Tetragonal Ba8Sb3AsH4 from first principles

This crystal was built from Ba2SbH (P4/nmm; itself a constructed crystal) by replacing 25% of the Sb by As in an ordered pattern.

How was it computed?
VASP relaxed the cell in HSE06, with PBE PAW potentials (H, As, Sb_GW, Ba_sv_GW), a 520 eV cutoff, Gaussian smearing of 0.02 eV, 25% exact exchange screened at 0.2 1/Å, and energies, forces and stresses corrected to twice the k-points along each axis by r2SCAN's change. A copy was also relaxed with r2SCAN (VASP).

Computing times, on virtual CPUs of a shared Intel Xeon server
Method | k-points | One run
HSE06 (VASP) | 2×2×2 | 6.3 min on 8 CPUs
r2SCAN (VASP) | 4×4×4 | 4.6 min on 6 CPUs
mBEEF (VASP) | 4×4×4 | 11 min on 2 CPUs
mBJ (VASP) | 4×4×4 | 74 min on 2 CPUs
RS-DDH (VASP) | 2×2×2 | 4.3 min on 8 CPUs
One run is the wall time to compute the 16-atom cell from scratch, at fixed geometry with those k-points, plus any analysis of its bands, orbitals and charges, which differs between methods. One run of RS-DDH (VASP) leaves out the run for its permittivity. Semilocal runs correct the energies, forces and stresses of HSE06 (VASP) for a coarse k-mesh, and a single run's time leaves them out.

Spin-orbit coupling is left out of the properties listed below, though the crystal holds Sb. The HSE06 k-mesh is coarse, which can put its gap about 0.05 eV off.

Where are the atoms?
The crystal is tetragonal, I4mm (No. 107), with a = 7.214 Å, c = 19.192 Å. Its sites are H 2a (0, 0, 0.7935), 2a (0, 0, 0.2926), 4b (0, 1/2, 0.2069); As 2a (0, 0, 0.1168); Sb 2a (0, 0, 0.6133), 4b (0, 1/2, 0.3861); Ba 8c (0.248, 0.248, 0.2484), 2a (0, 0, 0.9329), 2a (0, 0, 0.4283), 4b (0, 1/2, 0.0715).

What does the calculation predict?
Property | Method and value
Band gap (eV) | HSE06 gives 1.24, r2SCAN gives 1.00
Formation energy (eV/atom) | HSE06 gives −1.023, r2SCAN gives −1.089
Volume per atom (Å³) | HSE06 gives 31.22, r2SCAN gives 31.41

In HSE06 the gap is direct in this ordered cell; the valence edge is mainly Sb p; the conduction edge is mainly Ba d. PBEsol in the program VASP disagrees on the band gap, giving 0.55 eV. Local-orbital PBEsol in the program SIESTA disagrees on the band gap, giving 0.66 eV.

What is known of its stability?
At 0 K, the machine-learned potential PET-MAD-S 1.6 finds no imaginary vibration in a supercell of 64 atoms. Its HSE06 energy of mixing from Ba2SbH and Ba2AsH in the P4/nmm structure is +5 meV/atom.